Relaxed structures from a DFT study of an adatom of Ge on free-standing monolayer GeS (puckered)

They can include metastable forms and reference structures, such as a clean host or a free molecule. Learned potentials proposed many of the starting structures, and made any amorphous part.

A slab (Ge51S50, charge -1, net moment 1 μB), relaxed in rev-vdW-DF2:
101
Lattice="18.3517 0 0 0 21.881 0 0 0 19" pbc="T T F"
Ge 7.342 13.099 7.348
Ge 11.009 13.099 7.348
Ge 0 8.774 7.41
Ge 3.68 8.772 7.39
Ge 7.347 8.798 7.37
Ge 11.005 8.798 7.37
Ge 14.672 8.772 7.39
Ge 3.657 13.172 7.445
Ge 14.694 13.172 7.445
Ge 7.356 4.329 7.475
Ge 10.995 4.329 7.475
Ge 3.729 4.424 7.465
Ge 14.623 4.423 7.464
Ge 0 4.453 7.479
S 9.176 11.395 7.501
Ge 0 13.186 7.498
Ge 7.35 17.466 7.474
Ge 11.002 17.466 7.474
Ge -0.001 21.827 7.482
S 1.834 7.125 7.639
S 5.509 7.131 7.62
S 12.843 7.131 7.619
S 16.518 7.125 7.639
S 9.176 7.151 7.602
S 5.466 11.49 7.578
S 12.885 11.49 7.578
S 5.548 15.786 7.607
S 9.176 15.831 7.646
S 12.803 15.785 7.607
Ge 3.696 17.485 7.645
Ge 14.655 17.484 7.643
S 1.828 11.513 7.651
S 16.524 11.513 7.651
Ge 7.285 21.841 7.654
Ge 11.067 21.841 7.653
Ge 3.608 21.861 7.734
Ge 14.744 21.86 7.734
S 5.511 2.729 7.789
S 9.176 2.685 7.782
S 12.841 2.728 7.788
S 1.869 2.834 7.754
S 16.483 2.834 7.754
S 1.804 15.875 7.816
S 16.548 15.874 7.815
Ge -0.001 17.565 7.801
S 9.176 20.246 7.837
S 5.432 20.222 7.959
S 12.919 20.222 7.959
S 1.734 20.3 8.149
S 16.617 20.3 8.151
S 3.673 9.314 9.739
S 7.335 9.339 9.715
S 11.016 9.339 9.715
S 14.679 9.314 9.739
S 7.36 13.554 9.69
S 10.991 13.554 9.69
S 0 0.918 9.752
S 0 5.023 9.821
S 3.695 5.016 9.808
S 7.359 5.002 9.795
S 10.993 5.002 9.794
S 14.657 5.016 9.808
S 0 9.316 9.765
S 3.697 13.659 9.809
S 14.654 13.658 9.809
Ge 5.512 10.977 9.942
Ge 9.176 11.019 9.881
Ge 12.84 10.977 9.942
S 0 13.619 9.866
S 7.381 17.94 9.857
S 10.971 17.94 9.857
S 7.336 0.569 9.988
S 11.016 0.569 9.987
S 3.651 0.683 10.04
S 14.7 0.683 10.04
Ge 1.853 6.662 10.007
Ge 5.542 6.662 9.986
Ge 9.176 6.658 9.971
Ge 12.81 6.662 9.985
Ge 16.499 6.662 10.007
Ge 1.843 10.959 9.993
Ge 16.509 10.959 9.993
Ge 9.176 15.156 9.992
Ge 5.513 15.349 9.986
Ge 12.838 15.348 9.985
S 3.832 17.696 9.991
S 14.52 17.696 9.989
Ge 1.927 2.455 10.137
Ge 16.425 2.455 10.137
Ge 1.853 15.266 10.145
Ge 16.498 15.266 10.145
Ge 9.176 2.201 10.16
Ge 5.541 2.26 10.172
Ge 12.811 2.26 10.172
S 0 17.881 10.23
Ge 9.176 19.58 10.156
Ge 5.47 19.44 10.272
Ge 12.883 19.439 10.272
Ge 1.626 19.706 10.495
Ge 16.727 19.706 10.498
Ge 0.002 21.416 11.652

A slab (Ge99S98, charge -1, net moment 1 μB), relaxed in r2SCAN+rVV10:
197
Lattice="24.7314 0 0 0 32.2437 0 0 0 19" pbc="T T F"
Ge 7.085 22.949 7.437
Ge 10.605 22.882 7.384
Ge 14.127 22.882 7.385
Ge 17.646 22.95 7.441
Ge 10.601 27.55 7.435
Ge 14.129 27.55 7.435
Ge 7.061 13.783 7.538
Ge 10.597 13.785 7.53
Ge 14.137 13.785 7.533
Ge 17.672 13.782 7.543
Ge 10.597 18.34 7.464
Ge 14.136 18.34 7.465
Ge -0.001 18.403 7.534
Ge 3.525 18.388 7.511
Ge 7.053 18.363 7.478
Ge 17.679 18.364 7.481
Ge 21.206 18.389 7.514
Ge 3.521 23.016 7.52
Ge 21.21 23.017 7.524
Ge 7.072 27.506 7.455
Ge 17.659 27.507 7.457
Ge -0.001 32.152 7.491
Ge 10.57 32.191 7.549
Ge 10.594 4.537 7.577
Ge 14.138 4.538 7.578
Ge -0.001 4.642 7.601
Ge 3.581 4.619 7.593
Ge 7.07 4.552 7.594
Ge 17.661 4.554 7.596
Ge 21.151 4.62 7.596
Ge 0 9.195 7.589
Ge 3.543 9.198 7.584
Ge 7.078 9.195 7.572
Ge 10.605 9.183 7.561
Ge 14.128 9.183 7.563
Ge 17.654 9.195 7.577
Ge 21.189 9.198 7.588
Ge -0.001 13.788 7.564
Ge 3.527 13.786 7.555
Ge 21.203 13.785 7.558
Ge 0 23.025 7.567
Ge 3.574 27.543 7.648
Ge 6.975 32.142 7.635
Ge 17.756 32.143 7.638
Ge 14.162 32.192 7.551
S 8.842 21.281 7.703
S 12.366 21.269 7.701
S 15.889 21.282 7.706
S 5.355 25.843 7.698
S 19.375 25.844 7.703
S 8.865 25.92 7.712
S 12.365 25.939 7.698
S 15.866 25.921 7.713
Ge 21.157 27.544 7.651
Ge 3.489 32.17 7.727
Ge 21.242 32.17 7.729
S 8.83 12.177 7.845
S 12.367 12.181 7.842
S 15.903 12.176 7.849
S 8.817 16.745 7.787
S 12.367 16.726 7.778
S 15.916 16.745 7.79
S 1.759 16.78 7.831
S 5.284 16.761 7.809
S 19.448 16.761 7.813
S 22.972 16.78 7.833
S 1.764 21.387 7.819
S 5.285 21.374 7.756
S 19.446 21.375 7.76
S 22.966 21.387 7.82
Ge 0 27.673 7.845
S 8.801 30.583 7.842
S 12.366 30.599 7.803
S 15.931 30.584 7.846
S 8.825 2.939 7.896
S 12.366 2.938 7.879
S 15.906 2.94 7.898
S 1.788 3.048 7.902
S 5.299 2.969 7.928
S 19.433 2.971 7.93
S 22.943 3.048 7.905
S 1.773 7.591 7.891
S 5.311 7.594 7.887
S 8.838 7.581 7.871
S 12.366 7.573 7.866
S 15.894 7.581 7.874
S 19.421 7.594 7.891
S 22.959 7.591 7.894
S 1.763 12.177 7.871
S 5.293 12.176 7.857
S 19.438 12.174 7.863
S 22.968 12.176 7.874
S 1.727 25.988 7.921
S 23.004 25.989 7.922
S 5.223 30.55 8.013
S 19.507 30.551 8.016
S 1.686 30.646 8.148
S 23.044 30.646 8.149
S 0 0.896 9.75
S 7.114 23.601 9.721
S 10.621 23.589 9.676
S 14.109 23.59 9.677
S 17.615 23.602 9.725
S 10.618 28.222 9.745
S 14.113 28.223 9.744
S 3.53 14.492 9.848
S 7.062 14.486 9.832
S 10.595 14.487 9.825
S 14.137 14.488 9.828
S 17.67 14.486 9.836
S 10.601 19.031 9.756
S 14.131 19.032 9.758
S 0 19.096 9.827
S 3.541 19.088 9.8
S 7.065 19.075 9.765
S 17.667 19.076 9.768
S 21.19 19.089 9.803
S 3.566 23.681 9.819
S 21.164 23.681 9.823
S 7.126 28.161 9.773
S 17.604 28.162 9.775
S 7.06 0.634 9.93
S 10.596 0.613 9.863
S 14.135 0.614 9.866
S 17.671 0.635 9.933
S 0.001 5.319 9.905
S 3.551 5.313 9.899
S 7.081 5.287 9.889
S 10.603 5.263 9.871
S 14.128 5.262 9.872
S 17.65 5.287 9.892
S 21.181 5.314 9.902
S 0.001 9.889 9.889
S 3.539 9.893 9.883
S 7.075 9.897 9.871
S 10.603 9.893 9.858
S 14.128 9.892 9.861
S 17.657 9.896 9.877
S 21.194 9.893 9.888
S 0 14.496 9.856
S 21.202 14.492 9.851
S 0 23.64 9.87
S 3.671 27.94 9.927
S 21.06 27.943 9.929
S 3.519 0.725 10.002
S 21.212 0.726 10.003
Ge 12.365 20.645 10.021
Ge 8.847 20.675 10.018
Ge 15.884 20.676 10.021
Ge 8.862 25.197 10.011
Ge 12.365 25.201 9.988
Ge 15.867 25.199 10.012
Ge 5.349 25.311 10.027
Ge 19.381 25.311 10.032
Ge 12.366 11.505 10.148
Ge 1.768 16.112 10.134
Ge 5.3 16.107 10.116
Ge 8.829 16.104 10.099
Ge 12.366 16.103 10.092
Ge 15.903 16.104 10.102
Ge 19.432 16.107 10.12
Ge 22.965 16.113 10.135
Ge 1.776 20.71 10.109
Ge 5.311 20.708 10.059
Ge 19.421 20.709 10.063
Ge 22.956 20.71 10.111
Ge 8.827 29.783 10.113
Ge 12.365 29.824 10.082
Ge 15.902 29.783 10.116
Ge 8.84 2.221 10.198
Ge 12.365 2.21 10.176
Ge 15.891 2.222 10.2
Ge 5.339 2.28 10.244
Ge 19.393 2.282 10.246
Ge 1.837 2.428 10.222
Ge 22.895 2.428 10.224
Ge 1.78 6.92 10.197
Ge 5.331 6.907 10.192
Ge 8.852 6.882 10.174
Ge 12.365 6.868 10.166
Ge 15.878 6.881 10.176
Ge 19.401 6.907 10.196
Ge 22.953 6.92 10.2
Ge 1.77 11.502 10.175
Ge 5.308 11.506 10.163
Ge 8.843 11.507 10.151
Ge 15.889 11.506 10.155
Ge 19.424 11.505 10.168
Ge 22.963 11.502 10.178
Ge 1.78 25.263 10.195
Ge 22.952 25.264 10.196
S 0 28.234 10.22
Ge 5.251 29.615 10.274
Ge 19.479 29.616 10.276
Ge 1.59 30.02 10.471
Ge 23.143 30.02 10.471
Ge 0.001 31.727 11.616

A slab (Ge51S50, charge -2), relaxed in r2SCAN+rVV10:
101
Lattice="17.6653 0 0 0 23.0312 0 0 0 19" pbc="T T F"
Ge 17.582 0.112 7.469
Ge 17.635 4.68 7.638
Ge 3.547 9.192 7.614
Ge 7.063 9.228 7.617
Ge 10.599 9.214 7.607
Ge 14.104 9.178 7.607
Ge 17.659 9.185 7.615
Ge 7.076 13.74 7.578
Ge 10.593 13.727 7.555
Ge 7.118 4.519 7.717
Ge 10.547 4.484 7.732
Ge 14.023 4.6 7.694
Ge 3.622 4.65 7.658
Ge 3.523 13.845 7.727
Ge 14.162 13.79 7.653
Ge 17.657 13.756 7.681
Ge 10.595 18.255 7.718
Ge 3.604 22.999 7.728
S 8.828 12.041 7.769
S 12.419 12.141 7.849
S 1.786 3.113 7.926
S 1.768 7.569 7.901
S 5.311 7.579 7.915
S 8.827 7.614 7.917
S 12.342 7.561 7.914
S 15.886 7.568 7.902
S 15.891 12.11 7.899
S 1.781 12.155 7.922
S 5.253 12.165 7.889
S 8.849 16.64 7.934
S 12.361 16.61 7.856
Ge 7.097 18.348 7.871
Ge 0.053 18.421 7.921
Ge 14.062 22.939 7.866
S 5.327 2.982 8.048
S 15.848 3.065 7.978
S 5.331 16.662 7.967
Ge 14.133 18.308 7.956
S 1.667 21.63 7.963
Ge 10.605 22.785 7.985
S 8.816 2.865 8.108
S 12.328 2.935 8.094
S 1.702 16.677 8.057
S 15.989 16.76 8.089
Ge 3.524 18.288 8.08
Ge 6.924 22.747 8.05
S 15.972 21.555 8.163
S 8.784 21.264 8.328
S 12.435 21.256 8.345
S 5.048 21.273 8.485
S 0.001 0.958 9.768
S 7.092 14.302 9.85
S 10.612 14.283 9.824
S 3.545 5.341 9.95
S 17.653 5.342 9.933
S 14.12 9.843 9.891
S 0 9.851 9.907
S 3.535 9.859 9.9
S 7.061 9.911 9.896
S 10.607 9.912 9.883
S 3.465 0.829 9.999
S 7.08 5.333 9.976
S 10.568 5.321 9.983
S 14.103 5.334 9.972
S 17.648 14.29 9.976
S 14.143 14.445 9.955
S 3.536 14.46 10.032
S 14.15 0.742 10.135
Ge 8.836 11.574 10.095
S 7.068 18.815 10.147
S 10.617 18.817 10.051
S 10.594 0.633 10.228
Ge 1.768 6.95 10.207
Ge 12.325 6.945 10.222
Ge 5.32 6.953 10.219
Ge 8.828 6.959 10.226
Ge 15.877 6.951 10.211
Ge 1.77 11.474 10.201
Ge 5.294 11.514 10.181
Ge 12.375 11.511 10.153
Ge 15.885 11.461 10.186
Ge 8.855 15.88 10.208
Ge 12.354 16.096 10.187
S 0.146 19.221 10.218
Ge 1.718 21.032 10.239
S 7.012 0.658 10.251
Ge 1.794 2.507 10.253
Ge 15.824 2.451 10.294
Ge 1.709 15.993 10.335
Ge 15.946 15.969 10.339
Ge 5.354 16.129 10.287
S 14.003 18.456 10.258
Ge 8.816 2.237 10.437
Ge 5.29 2.337 10.371
Ge 12.326 2.284 10.419
S 3.612 18.318 10.395
Ge 16.006 20.911 10.481
Ge 12.492 20.232 10.587
Ge 8.779 20.29 10.56
Ge 4.259 20.545 10.727
Ge 0.128 22.464 11.531

A slab (Ge51S50, charge -2), relaxed in rev-vdW-DF2:
101
Lattice="18.3517 0 0 0 21.881 0 0 0 19" pbc="T T F"
Ge 3.688 8.784 7.395
Ge 7.363 8.849 7.405
Ge 11.014 8.82 7.395
Ge 14.635 8.763 7.402
Ge 18.329 8.778 7.414
Ge 7.348 13.114 7.437
Ge 11.018 13.142 7.45
Ge 18.266 0.082 7.489
Ge 7.403 4.316 7.537
Ge 14.565 4.388 7.525
Ge 3.756 4.473 7.477
Ge 18.318 4.483 7.474
S 9.185 11.39 7.485
Ge 10.96 4.251 7.556
S 1.824 7.128 7.606
S 5.524 7.145 7.605
S 12.816 7.103 7.625
S 16.492 7.121 7.615
S 9.185 7.19 7.623
S 5.451 11.502 7.625
S 12.925 11.53 7.623
Ge 18.328 13.139 7.567
Ge 3.657 13.212 7.604
Ge 14.717 13.197 7.556
Ge 3.695 0.031 7.671
S 1.863 2.907 7.735
S 1.826 11.503 7.675
S 16.493 11.46 7.675
Ge 10.994 17.442 7.713
S 16.45 2.836 7.807
S 5.534 15.754 7.841
S 9.188 15.789 7.811
S 12.845 15.802 7.777
Ge 7.345 17.489 7.841
S 9.153 2.608 7.915
S 12.802 2.677 7.907
S 5.547 2.774 7.853
S 1.772 15.763 7.934
Ge 0.089 17.58 7.941
Ge 11.011 21.722 7.945
Ge 14.701 21.803 7.901
S 16.615 15.943 8.047
Ge 3.663 17.382 7.973
Ge 14.692 17.512 7.966
S 1.754 20.482 7.99
Ge 7.176 21.679 7.996
S 9.109 20.161 8.207
S 12.908 20.143 8.269
S 16.639 20.356 8.271
S 5.234 20.161 8.398
S 3.667 9.288 9.742
S 14.658 9.264 9.748
S 7.343 9.353 9.742
S 11.034 9.363 9.728
S 0.018 0.993 9.772
S 10.968 5.013 9.843
S 14.636 5.033 9.844
S 3.696 5.07 9.81
S 7.369 5.055 9.833
S 18.334 5.06 9.808
S 18.341 9.276 9.771
S 7.383 13.435 9.779
S 10.997 13.45 9.783
Ge 9.192 11.097 9.874
S 18.317 13.457 9.934
S 14.704 13.657 9.939
S 3.604 0.824 9.974
Ge 1.841 6.703 9.978
Ge 5.546 6.721 9.972
Ge 9.182 6.702 9.994
Ge 12.787 6.678 9.993
Ge 16.477 6.691 9.987
Ge 1.834 10.93 10.009
Ge 16.492 10.909 10.011
Ge 5.517 10.971 9.976
Ge 12.845 10.974 9.976
S 3.668 13.588 9.982
Ge 1.887 2.56 10.135
Ge 9.173 15.074 10.133
S 10.982 17.82 10.113
S 7.276 0.62 10.243
S 10.995 0.583 10.232
S 14.706 0.713 10.181
Ge 5.504 2.352 10.242
Ge 16.426 2.49 10.193
Ge 5.521 15.331 10.224
Ge 12.875 15.37 10.16
S 7.337 17.787 10.178
Ge 9.149 2.225 10.31
Ge 12.8 2.272 10.303
Ge 1.799 15.168 10.268
Ge 16.571 15.169 10.321
S 3.764 17.305 10.335
S 14.482 17.514 10.319
S 0.288 18.115 10.314
Ge 1.886 20.006 10.317
Ge 9.067 19.355 10.511
Ge 12.869 19.311 10.571
Ge 16.773 19.772 10.63
Ge 4.515 19.56 10.687
Ge 0.213 21.419 11.605

A slab (Ge99S98, charge -2), relaxed in r2SCAN+rVV10:
197
Lattice="24.7314 0 0 0 32.2437 0 0 0 19" pbc="T T F"
Ge 24.702 0.154 7.461
Ge 24.717 4.736 7.715
Ge 7.12 4.543 7.843
Ge 17.606 4.536 7.83
Ge 3.632 4.678 7.762
Ge 21.093 4.662 7.761
Ge 3.564 9.242 7.789
Ge 7.102 9.224 7.812
Ge 10.611 9.192 7.815
Ge 14.107 9.189 7.81
Ge 17.619 9.22 7.804
Ge 21.157 9.245 7.785
Ge 24.726 9.246 7.773
Ge 0.002 13.83 7.842
Ge 3.536 13.83 7.844
Ge 7.067 13.825 7.837
Ge 10.594 13.827 7.827
Ge 14.128 13.824 7.822
Ge 17.657 13.82 7.828
Ge 21.195 13.826 7.838
Ge 10.594 18.375 7.836
Ge 14.132 18.368 7.829
Ge 17.686 18.381 7.85
Ge 10.618 22.897 7.835
Ge 14.144 22.85 7.797
Ge 3.615 32.186 7.801
Ge 21.15 32.171 7.83
Ge 10.586 4.46 7.864
Ge 14.109 4.465 7.855
Ge 0.002 18.435 7.923
Ge 3.537 18.435 7.913
Ge 7.053 18.412 7.874
Ge 21.202 18.4 7.892
Ge 17.642 22.916 7.863
Ge 7.096 22.988 7.925
Ge 10.623 27.488 7.935
Ge 14.16 27.505 7.925
Ge 17.67 27.518 7.935
S 22.922 3.128 8.01
S 1.789 3.154 8.004
Ge 21.2 23.012 7.986
Ge 24.723 22.956 7.987
Ge 3.539 23.051 8.037
Ge 0.048 27.528 8.026
S 1.663 30.84 8.006
Ge 17.783 32.007 7.985
Ge 10.496 32.072 8.017
Ge 14.133 32.11 7.959
S 5.326 3.005 8.147
S 19.4 2.99 8.135
S 1.777 7.639 8.051
S 5.326 7.63 8.092
S 8.846 7.597 8.117
S 12.358 7.57 8.116
S 15.873 7.592 8.107
S 19.395 7.628 8.085
S 22.94 7.644 8.051
S 1.768 12.209 8.112
S 5.298 12.209 8.116
S 8.831 12.206 8.113
S 12.36 12.213 8.108
S 15.89 12.203 8.106
S 19.429 12.206 8.108
S 22.966 12.208 8.108
S 12.358 16.739 8.109
S 8.809 16.774 8.134
S 15.918 16.76 8.119
S 19.447 16.754 8.146
S 12.374 21.248 8.097
S 15.89 21.213 8.068
S 8.852 21.285 8.117
S 19.396 25.854 8.128
Ge 7.1 27.55 8.098
S 23.07 30.804 8.079
Ge 6.886 31.937 8.142
S 8.815 2.885 8.215
S 12.349 2.87 8.21
S 15.892 2.89 8.185
S 1.766 16.81 8.18
S 5.289 16.787 8.164
S 22.98 16.789 8.17
S 19.462 21.349 8.18
S 22.928 21.334 8.229
S 1.793 21.358 8.239
S 5.292 21.393 8.23
S 5.352 25.85 8.241
S 8.891 25.866 8.188
S 12.412 25.884 8.165
S 15.909 25.899 8.196
Ge 21.234 27.487 8.204
S 1.709 25.818 8.295
S 23.043 25.892 8.314
Ge 3.516 27.457 8.285
S 12.343 30.535 8.283
S 15.925 30.517 8.274
S 19.581 30.449 8.377
S 8.756 30.471 8.426
S 5.027 30.457 8.602
S 24.724 0.974 9.78
S 24.718 5.37 10.03
S 3.449 0.833 10.07
S 21.247 0.759 10.111
S 7.075 5.317 10.129
S 10.593 5.264 10.137
S 14.124 5.259 10.128
S 17.642 5.306 10.115
S 3.542 5.358 10.069
S 21.172 5.351 10.065
S 3.537 9.901 10.096
S 7.076 9.91 10.114
S 10.604 9.906 10.11
S 14.119 9.903 10.105
S 17.646 9.907 10.105
S 21.185 9.904 10.092
S 24.728 9.895 10.082
S 0.004 14.477 10.146
S 3.531 14.482 10.148
S 7.063 14.477 10.14
S 10.592 14.484 10.129
S 14.133 14.485 10.123
S 17.663 14.467 10.131
S 21.203 14.47 10.144
S 10.605 19.012 10.134
S 14.136 18.995 10.128
S 17.672 19.039 10.147
S 10.654 23.538 10.128
S 14.143 23.511 10.094
S 17.629 23.498 10.124
S 17.712 0.629 10.237
S 21.183 19.024 10.192
S -0.002 19.068 10.227
S 3.55 19.061 10.214
S 7.075 19.064 10.172
S 7.145 23.57 10.197
S 10.672 28.127 10.246
S 14.16 28.189 10.233
S 17.682 28.188 10.249
S 10.569 0.615 10.296
S 14.14 0.61 10.251
S 6.993 0.662 10.339
Ge 1.783 2.507 10.325
Ge 22.902 2.469 10.319
S 24.712 23.486 10.284
S 3.548 23.681 10.341
S 21.169 23.708 10.288
S 0.077 28.454 10.273
Ge 1.652 30.251 10.29
Ge 5.323 6.94 10.397
Ge 8.853 6.897 10.421
Ge 12.36 6.863 10.416
Ge 15.867 6.889 10.409
Ge 19.392 6.932 10.387
Ge 1.768 6.96 10.352
Ge 22.941 6.96 10.351
Ge 1.765 11.505 10.401
Ge 5.305 11.513 10.41
Ge 8.843 11.519 10.41
Ge 12.363 11.518 10.405
Ge 15.879 11.516 10.403
Ge 19.416 11.514 10.402
Ge 22.96 11.505 10.398
Ge 5.302 16.098 10.45
Ge 8.828 16.1 10.43
Ge 12.362 16.103 10.409
Ge 15.902 16.095 10.418
Ge 19.429 16.084 10.437
Ge 12.377 20.62 10.408
Ge 8.859 20.678 10.42
Ge 15.891 20.657 10.385
Ge 12.408 25.127 10.442
S 7.102 28.051 10.37
Ge 23.002 30.159 10.391
Ge 8.803 2.229 10.545
Ge 12.355 2.205 10.53
Ge 15.916 2.209 10.501
Ge 5.272 2.334 10.471
Ge 19.431 2.288 10.451
Ge 1.768 16.097 10.461
Ge 22.967 16.09 10.455
Ge 1.78 20.689 10.522
Ge 5.32 20.693 10.507
Ge 19.425 20.665 10.469
Ge 22.938 20.665 10.513
Ge 15.924 25.089 10.47
Ge 8.881 25.184 10.481
Ge 19.415 25.406 10.481
S 21.04 27.611 10.519
Ge 1.705 25.211 10.601
Ge 23.028 25.192 10.602
Ge 5.352 25.37 10.578
S 3.591 27.558 10.597
Ge 12.369 29.753 10.569
Ge 15.944 29.766 10.565
Ge 8.77 29.589 10.707
Ge 19.721 29.571 10.688
Ge 4.187 29.805 10.859
Ge 0.013 31.676 11.539
